Relaxed structures from a DFT study of POF3 adsorbed on Ir(111)

They can include metastable forms and reference structures, such as a clean host or a free molecule. Learned potentials proposed many of the starting structures, and made any amorphous part.

A slab (F3Ir96OP), relaxed in rev-vdW-DF2 with the first 64 atoms held:
101
Lattice="10.9144 0 0 -5.4572 9.4522 0 0 0 30" pbc="T T F"
Ir 1.364 0.788 6
Ir 4.093 0.788 6
Ir 6.822 0.788 6
Ir 9.55 0.788 6
Ir 0 3.151 6
Ir 2.729 3.151 6
Ir 5.457 3.151 6
Ir 8.186 3.151 6
Ir -1.364 5.514 6
Ir 1.364 5.514 6
Ir 4.093 5.514 6
Ir 6.822 5.514 6
Ir -2.729 7.877 6
Ir 0 7.877 6
Ir 2.729 7.877 6
Ir 5.457 7.877 6
Ir 0 0 8.228
Ir 2.729 0 8.228
Ir 5.457 0 8.228
Ir 8.186 0 8.228
Ir -1.364 2.363 8.228
Ir 1.364 2.363 8.228
Ir 4.093 2.363 8.228
Ir 6.822 2.363 8.228
Ir -2.729 4.726 8.228
Ir 0 4.726 8.228
Ir 2.729 4.726 8.228
Ir 5.457 4.726 8.228
Ir -4.093 7.089 8.228
Ir -1.364 7.089 8.228
Ir 1.364 7.089 8.228
Ir 4.093 7.089 8.228
Ir 0 1.575 10.456
Ir 2.729 1.575 10.456
Ir 5.457 1.575 10.456
Ir 8.186 1.575 10.456
Ir -1.364 3.938 10.456
Ir 1.364 3.938 10.456
Ir 4.093 3.938 10.456
Ir 6.822 3.938 10.456
Ir -2.729 6.301 10.456
Ir 0 6.301 10.456
Ir 2.729 6.301 10.456
Ir 5.457 6.301 10.456
Ir -4.093 8.665 10.456
Ir -1.364 8.665 10.456
Ir 1.364 8.665 10.456
Ir 4.093 8.665 10.456
Ir 1.364 0.788 12.684
Ir 4.093 0.788 12.684
Ir 6.822 0.788 12.684
Ir 9.55 0.788 12.684
Ir 0 3.151 12.684
Ir 2.729 3.151 12.684
Ir 5.457 3.151 12.684
Ir 8.186 3.151 12.684
Ir -1.364 5.514 12.684
Ir 1.364 5.514 12.684
Ir 4.093 5.514 12.684
Ir 6.822 5.514 12.684
Ir -2.729 7.877 12.684
Ir 0 7.877 12.684
Ir 2.729 7.877 12.684
Ir 5.457 7.877 12.684
Ir 0.002 0 14.894
Ir 2.736 0.001 14.889
Ir 5.458 0.003 14.912
Ir 8.183 0 14.897
Ir 1.39 2.349 14.934
Ir -1.361 2.364 14.897
Ir 4.101 2.354 14.915
Ir 6.82 2.356 14.899
Ir -2.724 4.722 14.894
Ir 0.006 4.727 14.903
Ir 2.735 4.719 14.904
Ir 5.459 4.717 14.896
Ir -4.088 7.085 14.898
Ir -1.357 7.115 14.934
Ir 1.366 7.093 14.904
Ir 4.095 7.085 14.896
Ir 2.714 1.547 17.146
Ir -0.004 1.569 17.079
Ir 8.217 1.573 17.073
Ir -1.354 3.935 17.079
Ir 1.378 3.933 17.084
Ir 6.842 3.945 17.075
Ir 4.099 3.96 17.083
Ir -2.722 6.284 17.079
Ir 0.012 6.294 17.083
Ir 2.738 6.292 17.083
Ir 5.466 6.286 17.081
Ir -4.134 8.632 17.062
Ir -1.387 8.646 17.142
Ir 1.397 8.64 17.084
Ir 4.095 8.657 17.08
Ir 5.519 1.595 17.165
O 3.503 0.435 18.762
P 4.983 1.288 19.378
F 6.284 2.04 20.012
F 4.011 2.191 20.236
F -0.182 9.45 20.241

A slab (F3Ir96OP), relaxed in rev-vdW-DF2 with the first 64 atoms held:
101
Lattice="10.9144 0 0 -5.4572 9.4522 0 0 0 30" pbc="T T F"
Ir 1.364 0.788 6
Ir 4.093 0.788 6
Ir 6.822 0.788 6
Ir 9.55 0.788 6
Ir 0 3.151 6
Ir 2.729 3.151 6
Ir 5.457 3.151 6
Ir 8.186 3.151 6
Ir -1.364 5.514 6
Ir 1.364 5.514 6
Ir 4.093 5.514 6
Ir 6.822 5.514 6
Ir -2.729 7.877 6
Ir 0 7.877 6
Ir 2.729 7.877 6
Ir 5.457 7.877 6
Ir 0 0 8.228
Ir 2.729 0 8.228
Ir 5.457 0 8.228
Ir 8.186 0 8.228
Ir -1.364 2.363 8.228
Ir 1.364 2.363 8.228
Ir 4.093 2.363 8.228
Ir 6.822 2.363 8.228
Ir -2.729 4.726 8.228
Ir 0 4.726 8.228
Ir 2.729 4.726 8.228
Ir 5.457 4.726 8.228
Ir -4.093 7.089 8.228
Ir -1.364 7.089 8.228
Ir 1.364 7.089 8.228
Ir 4.093 7.089 8.228
Ir 0 1.575 10.456
Ir 2.729 1.575 10.456
Ir 5.457 1.575 10.456
Ir 8.186 1.575 10.456
Ir -1.364 3.938 10.456
Ir 1.364 3.938 10.456
Ir 4.093 3.938 10.456
Ir 6.822 3.938 10.456
Ir -2.729 6.301 10.456
Ir 0 6.301 10.456
Ir 2.729 6.301 10.456
Ir 5.457 6.301 10.456
Ir -4.093 8.665 10.456
Ir -1.364 8.665 10.456
Ir 1.364 8.665 10.456
Ir 4.093 8.665 10.456
Ir 1.364 0.788 12.684
Ir 4.093 0.788 12.684
Ir 6.822 0.788 12.684
Ir 9.55 0.788 12.684
Ir 0 3.151 12.684
Ir 2.729 3.151 12.684
Ir 5.457 3.151 12.684
Ir 8.186 3.151 12.684
Ir -1.364 5.514 12.684
Ir 1.364 5.514 12.684
Ir 4.093 5.514 12.684
Ir 6.822 5.514 12.684
Ir -2.729 7.877 12.684
Ir 0 7.877 12.684
Ir 2.729 7.877 12.684
Ir 5.457 7.877 12.684
Ir 0.004 0.002 14.915
Ir -1.356 2.358 14.915
Ir 1.364 2.359 14.914
Ir 4.098 2.361 14.899
Ir 6.824 2.362 14.898
Ir -2.725 4.724 14.899
Ir 0.004 4.723 14.901
Ir 2.734 4.724 14.899
Ir 5.461 4.724 14.901
Ir -4.089 7.086 14.899
Ir -1.359 7.088 14.902
Ir 1.368 7.088 14.902
Ir 4.098 7.086 14.897
Ir 0.004 9.449 14.902
Ir -2.726 9.45 14.902
Ir 2.733 9.45 14.901
Ir 0.014 1.568 17.117
Ir 2.754 1.567 17.08
Ir 5.47 1.569 17.083
Ir 8.185 1.565 17.081
Ir -1.356 3.943 17.082
Ir 1.381 3.942 17.079
Ir 4.106 3.931 17.083
Ir 6.834 3.931 17.083
Ir -2.716 6.294 17.083
Ir 0.013 6.295 17.085
Ir 2.742 6.294 17.084
Ir 5.47 6.294 17.083
Ir -4.073 8.647 17.081
Ir 4.097 8.648 17.079
Ir -1.352 8.657 17.086
Ir 1.376 8.657 17.085
O 0.115 1.618 19.581
F 8.653 1.748 20.533
F 4.285 9.064 20.526
P 10.057 1.119 20.552
F -0.443 1.325 22.024

A slab (F3Ir96OP), relaxed in rev-vdW-DF2 with the first 64 atoms held:
101
Lattice="10.9144 0 0 -5.4572 9.4522 0 0 0 30" pbc="T T F"
Ir 1.364 0.788 6
Ir 4.093 0.788 6
Ir 6.822 0.788 6
Ir 9.55 0.788 6
Ir 0 3.151 6
Ir 2.729 3.151 6
Ir 5.457 3.151 6
Ir 8.186 3.151 6
Ir -1.364 5.514 6
Ir 1.364 5.514 6
Ir 4.093 5.514 6
Ir 6.822 5.514 6
Ir -2.729 7.877 6
Ir 0 7.877 6
Ir 2.729 7.877 6
Ir 5.457 7.877 6
Ir 0 0 8.228
Ir 2.729 0 8.228
Ir 5.457 0 8.228
Ir 8.186 0 8.228
Ir -1.364 2.363 8.228
Ir 1.364 2.363 8.228
Ir 4.093 2.363 8.228
Ir 6.822 2.363 8.228
Ir -2.729 4.726 8.228
Ir 0 4.726 8.228
Ir 2.729 4.726 8.228
Ir 5.457 4.726 8.228
Ir -4.093 7.089 8.228
Ir -1.364 7.089 8.228
Ir 1.364 7.089 8.228
Ir 4.093 7.089 8.228
Ir 0 1.575 10.456
Ir 2.729 1.575 10.456
Ir 5.457 1.575 10.456
Ir 8.186 1.575 10.456
Ir -1.364 3.938 10.456
Ir 1.364 3.938 10.456
Ir 4.093 3.938 10.456
Ir 6.822 3.938 10.456
Ir -2.729 6.301 10.456
Ir 0 6.301 10.456
Ir 2.729 6.301 10.456
Ir 5.457 6.301 10.456
Ir -4.093 8.665 10.456
Ir -1.364 8.665 10.456
Ir 1.364 8.665 10.456
Ir 4.093 8.665 10.456
Ir 1.364 0.788 12.684
Ir 4.093 0.788 12.684
Ir 6.822 0.788 12.684
Ir 9.55 0.788 12.684
Ir 0 3.151 12.684
Ir 2.729 3.151 12.684
Ir 5.457 3.151 12.684
Ir 8.186 3.151 12.684
Ir -1.364 5.514 12.684
Ir 1.364 5.514 12.684
Ir 4.093 5.514 12.684
Ir 6.822 5.514 12.684
Ir -2.729 7.877 12.684
Ir 0 7.877 12.684
Ir 2.729 7.877 12.684
Ir 5.457 7.877 12.684
Ir 0.002 0.001 14.893
Ir 2.737 0.001 14.897
Ir 8.191 0.001 14.915
Ir 1.359 2.362 14.897
Ir 4.105 2.356 14.9
Ir 6.836 2.353 14.905
Ir 9.545 2.352 14.906
Ir 0.001 4.723 14.899
Ir 2.727 4.728 14.892
Ir 5.463 4.722 14.901
Ir 8.19 4.716 14.898
Ir -4.087 7.085 14.896
Ir -1.357 7.088 14.899
Ir 1.373 7.109 14.935
Ir 4.095 7.092 14.901
Ir 0.034 9.438 14.933
Ir 0.025 1.569 17.075
Ir 2.732 1.576 17.077
Ir 5.427 1.605 17.071
Ir -1.355 3.936 17.08
Ir 1.371 3.937 17.078
Ir 4.095 3.941 17.082
Ir 6.828 3.943 17.082
Ir -2.716 6.292 17.081
Ir -0.005 6.282 17.081
Ir 2.75 6.277 17.076
Ir 5.473 6.291 17.081
Ir 4.15 8.637 17.071
Ir -4.075 8.658 17.082
Ir -1.384 8.652 17.08
Ir 8.192 1.566 17.189
Ir 1.362 8.668 17.162
O 1.593 9.034 19.074
P 7.914 0.995 19.449
F 8.757 2.362 19.882
F 8.918 0.143 20.334
F 6.728 1.47 20.385

A slab (F3Ir96OP), relaxed in rev-vdW-DF2 with the first 64 atoms held:
101
Lattice="10.9144 0 0 -5.4572 9.4522 0 0 0 30" pbc="T T F"
Ir 1.364 0.788 6
Ir 4.093 0.788 6
Ir 6.822 0.788 6
Ir 9.55 0.788 6
Ir 0 3.151 6
Ir 2.729 3.151 6
Ir 5.457 3.151 6
Ir 8.186 3.151 6
Ir -1.364 5.514 6
Ir 1.364 5.514 6
Ir 4.093 5.514 6
Ir 6.822 5.514 6
Ir -2.729 7.877 6
Ir 0 7.877 6
Ir 2.729 7.877 6
Ir 5.457 7.877 6
Ir 0 0 8.228
Ir 2.729 0 8.228
Ir 5.457 0 8.228
Ir 8.186 0 8.228
Ir -1.364 2.363 8.228
Ir 1.364 2.363 8.228
Ir 4.093 2.363 8.228
Ir 6.822 2.363 8.228
Ir -2.729 4.726 8.228
Ir 0 4.726 8.228
Ir 2.729 4.726 8.228
Ir 5.457 4.726 8.228
Ir -4.093 7.089 8.228
Ir -1.364 7.089 8.228
Ir 1.364 7.089 8.228
Ir 4.093 7.089 8.228
Ir 0 1.575 10.456
Ir 2.729 1.575 10.456
Ir 5.457 1.575 10.456
Ir 8.186 1.575 10.456
Ir -1.364 3.938 10.456
Ir 1.364 3.938 10.456
Ir 4.093 3.938 10.456
Ir 6.822 3.938 10.456
Ir -2.729 6.301 10.456
Ir 0 6.301 10.456
Ir 2.729 6.301 10.456
Ir 5.457 6.301 10.456
Ir -4.093 8.665 10.456
Ir -1.364 8.665 10.456
Ir 1.364 8.665 10.456
Ir 4.093 8.665 10.456
Ir 1.364 0.788 12.684
Ir 4.093 0.788 12.684
Ir 6.822 0.788 12.684
Ir 9.55 0.788 12.684
Ir 0 3.151 12.684
Ir 2.729 3.151 12.684
Ir 5.457 3.151 12.684
Ir 8.186 3.151 12.684
Ir -1.364 5.514 12.684
Ir 1.364 5.514 12.684
Ir 4.093 5.514 12.684
Ir 6.822 5.514 12.684
Ir -2.729 7.877 12.684
Ir 0 7.877 12.684
Ir 2.729 7.877 12.684
Ir 5.457 7.877 12.684
Ir -1.36 2.365 14.915
Ir 1.367 2.361 14.902
Ir 4.097 2.36 14.902
Ir 6.827 2.361 14.901
Ir -2.72 4.721 14.915
Ir 0 4.721 14.916
Ir 2.734 4.724 14.899
Ir 5.461 4.724 14.899
Ir -4.09 7.088 14.898
Ir -1.36 7.086 14.901
Ir 1.37 7.087 14.897
Ir 4.097 7.087 14.901
Ir -5.453 9.449 14.899
Ir 0.003 9.45 14.903
Ir 2.734 9.449 14.899
Ir -2.724 9.451 14.902
Ir 0.02 1.557 17.08
Ir 2.741 1.568 17.086
Ir 5.47 1.568 17.085
Ir 8.191 1.559 17.08
Ir -1.351 3.93 17.118
Ir 1.39 3.93 17.081
Ir 4.106 3.932 17.083
Ir 6.822 3.929 17.082
Ir -2.72 6.307 17.081
Ir 0.017 6.306 17.079
Ir 2.741 6.294 17.083
Ir 5.47 6.295 17.084
Ir -4.08 8.656 17.083
Ir -1.351 8.658 17.086
Ir 1.378 8.657 17.084
Ir 4.106 8.657 17.084
O -1.336 3.819 19.573
P -1.448 4.907 20.543
F -2.739 5.743 20.521
F -0.353 5.989 20.521
F -1.4 4.445 22.014

A slab (F3Ir96OP), relaxed in rev-vdW-DF2 with the first 64 atoms held:
101
Lattice="10.9144 0 0 -5.4572 9.4522 0 0 0 30" pbc="T T F"
Ir 1.364 0.788 6
Ir 4.093 0.788 6
Ir 6.822 0.788 6
Ir 9.55 0.788 6
Ir 0 3.151 6
Ir 2.729 3.151 6
Ir 5.457 3.151 6
Ir 8.186 3.151 6
Ir -1.364 5.514 6
Ir 1.364 5.514 6
Ir 4.093 5.514 6
Ir 6.822 5.514 6
Ir -2.729 7.877 6
Ir 0 7.877 6
Ir 2.729 7.877 6
Ir 5.457 7.877 6
Ir 0 0 8.228
Ir 2.729 0 8.228
Ir 5.457 0 8.228
Ir 8.186 0 8.228
Ir -1.364 2.363 8.228
Ir 1.364 2.363 8.228
Ir 4.093 2.363 8.228
Ir 6.822 2.363 8.228
Ir -2.729 4.726 8.228
Ir 0 4.726 8.228
Ir 2.729 4.726 8.228
Ir 5.457 4.726 8.228
Ir -4.093 7.089 8.228
Ir -1.364 7.089 8.228
Ir 1.364 7.089 8.228
Ir 4.093 7.089 8.228
Ir 0 1.575 10.456
Ir 2.729 1.575 10.456
Ir 5.457 1.575 10.456
Ir 8.186 1.575 10.456
Ir -1.364 3.938 10.456
Ir 1.364 3.938 10.456
Ir 4.093 3.938 10.456
Ir 6.822 3.938 10.456
Ir -2.729 6.301 10.456
Ir 0 6.301 10.456
Ir 2.729 6.301 10.456
Ir 5.457 6.301 10.456
Ir -4.093 8.665 10.456
Ir -1.364 8.665 10.456
Ir 1.364 8.665 10.456
Ir 4.093 8.665 10.456
Ir 1.364 0.788 12.684
Ir 4.093 0.788 12.684
Ir 6.822 0.788 12.684
Ir 9.55 0.788 12.684
Ir 0 3.151 12.684
Ir 2.729 3.151 12.684
Ir 5.457 3.151 12.684
Ir 8.186 3.151 12.684
Ir -1.364 5.514 12.684
Ir 1.364 5.514 12.684
Ir 4.093 5.514 12.684
Ir 6.822 5.514 12.684
Ir -2.729 7.877 12.684
Ir 0 7.877 12.684
Ir 2.729 7.877 12.684
Ir 5.457 7.877 12.684
Ir -1.361 2.361 14.902
Ir 1.368 2.36 14.902
Ir 4.098 2.361 14.9
Ir 6.825 2.365 14.916
Ir 0.005 4.724 14.899
Ir 2.732 4.724 14.9
Ir 5.465 4.721 14.914
Ir 8.186 4.721 14.915
Ir -4.089 7.086 14.901
Ir -1.359 7.087 14.898
Ir 1.368 7.087 14.901
Ir 4.096 7.087 14.9
Ir 0.005 9.449 14.897
Ir 2.732 9.449 14.897
Ir -5.453 9.451 14.902
Ir -2.725 9.45 14.902
Ir 0.013 1.568 17.086
Ir 2.741 1.568 17.085
Ir 5.462 1.559 17.08
Ir 8.206 1.557 17.081
Ir -1.339 3.93 17.081
Ir 1.377 3.932 17.084
Ir 4.093 3.929 17.082
Ir 6.834 3.932 17.118
Ir -2.712 6.306 17.079
Ir 0.012 6.294 17.084
Ir 2.741 6.295 17.084
Ir 5.465 6.306 17.081
Ir -4.08 8.658 17.084
Ir -1.351 8.658 17.084
Ir 1.377 8.657 17.084
Ir 4.105 8.657 17.083
O 6.837 4.05 19.577
F 5.572 2.033 20.529
F 7.969 1.955 20.528
P 6.802 2.959 20.549
F 6.818 3.425 22.02
